Relaxed point defects in YSe3Cu2ScTe (Pm)

Each is one defect in a periodic cell, named by the atoms that it adds and removes. Nearby atoms may have rearranged, and its site needn't be the most stable one. Unless it was free, the lattice is the bulk crystal's, which may come from another functional.

One interstitial H atom (Cu16HSc8Se24Te8Y8, charge +1), loosely relaxed in r2SCAN:
65
Lattice="7.1049 -8.1802 0.0449 7.1049 8.1802 0.0449 2.4458 0 13.009" pbc="T T T"
Y 10.644 2.022 0.076
Y 3.585 2.065 0.093
Y 7.04 -3.991 0.245
Y 14.103 -0.097 0.173
Se 2.332 -0.003 1.616
Se 5.87 -6.152 1.747
Se 9.458 -4.093 1.712
Se 9.425 -0.016 1.681
Se 5.866 2.039 1.742
Se 9.44 4.084 1.673
Se 5.827 -2.02 1.777
Se 5.841 6.106 1.755
Cu 4.676 -4.109 2.433
Cu 4.668 0.026 2.44
Cu 4.702 4.068 2.449
Cu 11.78 -0.014 2.471
Cu 2.436 -0.005 4.028
Cu 9.55 -4.095 4.118
Cu 9.546 -0.004 4.081
Cu 9.546 4.082 4.077
Se 8.396 -6.146 4.869
Se 4.791 -4.106 4.906
Se 8.402 -2.052 4.879
Se 4.792 -0.019 4.904
Se 11.896 -0.004 4.948
Se 8.403 2.037 4.879
Se 4.798 4.087 4.912
Se 8.401 6.126 4.866
Sc 3.595 -2.062 6.231
Sc 3.603 2.03 6.196
Sc 7.194 -4.097 6.28
Sc 10.707 -2.04 6.282
Sc 7.214 -0.014 6.282
Sc 14.299 -0.01 6.322
Sc 10.703 2.036 6.285
Sc 7.215 4.091 6.28
Te 9.539 -4.091 8.121
Te 5.985 -2.058 8.086
Te 13.085 -2.054 8.129
Te 2.422 -0.026 8.075
Te 6.008 2.033 8.064
Te 13.099 2.039 8.129
Te 9.536 4.08 8.147
Te 9.541 -0.011 8.152
Cu 3.641 2.03 8.996
Cu 7.179 -4.095 9.132
Cu 3.616 -2.055 9.126
Cu 7.167 -0.015 9.128
Cu 7.162 4.081 9.128
Cu 10.719 -2.061 9.186
Cu 14.268 -0.014 9.172
Cu 10.732 2.037 9.168
Se 10.598 -6.187 11.425
H 9.228 -5.465 11.37
Se 7.269 -4.141 11.5
Se 7.116 0.032 11.491
Se 14.292 -0.01 11.537
Se 10.721 2.039 11.537
Se 7.145 4.061 11.491
Se 10.707 6.135 11.543
Se 10.677 -2.091 11.563
Y 5.984 -2.059 13.008
Y 9.492 0.003 13.032
Y 9.496 4.077 13.041
Y 13.08 -2.048 13.051

One interstitial H atom (Cu16HSc8Se24Te8Y8, charge -1), loosely relaxed in r2SCAN:
65
Lattice="7.1049 -8.1802 0.0449 7.1049 8.1802 0.0449 2.4458 0 13.009" pbc="T T T"
Y 7.032 -4.094 0.071
Y 10.628 -2.049 0.077
Y 7.032 0 0.071
Y 14.151 0 0.107
Y 7.045 4.085 0.062
Se 2.351 0.025 1.617
Se 9.436 -4.098 1.703
Se 5.846 -2.046 1.75
Se 9.437 0.003 1.703
Se 9.455 4.062 1.661
Se 5.835 6.134 1.714
Se 5.855 -6.14 1.752
Se 5.855 2.048 1.753
Cu 4.686 -4.097 2.453
Cu 4.686 0.004 2.456
Cu 11.795 -0.008 2.503
Cu 4.69 4.095 2.458
Cu 2.433 0.004 4.045
Cu 9.573 -4.108 4.111
Cu 9.572 0.012 4.111
Cu 9.54 4.082 4.089
Se 8.264 6.132 4.393
Se 8.41 -6.158 4.931
Se 4.743 -4.044 4.94
Se 8.401 -2.048 4.875
Se 4.741 -0.051 4.944
Se 8.409 2.062 4.928
Se 4.817 4.103 4.94
Se 11.922 -0.017 4.985
Sc 3.625 2.05 6.236
Sc 7.184 -4.099 6.275
Sc 3.294 -2.048 6.255
Sc 10.698 -2.047 6.283
Sc 7.186 0.009 6.275
Sc 10.73 2.04 6.279
Sc 7.39 4.385 6.335
Sc 14.496 -0.3 6.383
H 8.374 6.142 6.902
Te 5.968 -2.042 8.045
Te 6.017 2.078 8.043
Te 9.52 -4.09 8.145
Te 9.522 -0.004 8.144
Te 13.125 2.008 8.086
Te 13.047 -2.048 8.238
Te 2.478 0.043 8.196
Te 9.583 4.042 8.244
Cu 7.124 -4.092 9.109
Cu 3.638 -2.046 9.136
Cu 7.127 0.003 9.111
Cu 3.694 2.105 9.138
Cu 7.19 4.088 9.146
Cu 10.657 -2.046 9.196
Cu 14.294 -0.004 9.194
Cu 10.8 1.982 9.182
Se 7.172 -4.095 11.482
Se 7.172 -0.002 11.484
Se 7.168 4.094 11.505
Se 10.703 -6.125 11.555
Se 10.689 -2.048 11.564
Se 14.272 -0.009 11.553
Se 10.703 2.03 11.554
Se 10.707 6.133 11.555
Y 5.988 -2.048 13.02
Y 5.991 2.05 13.02
Y 13.093 2.037 13.066
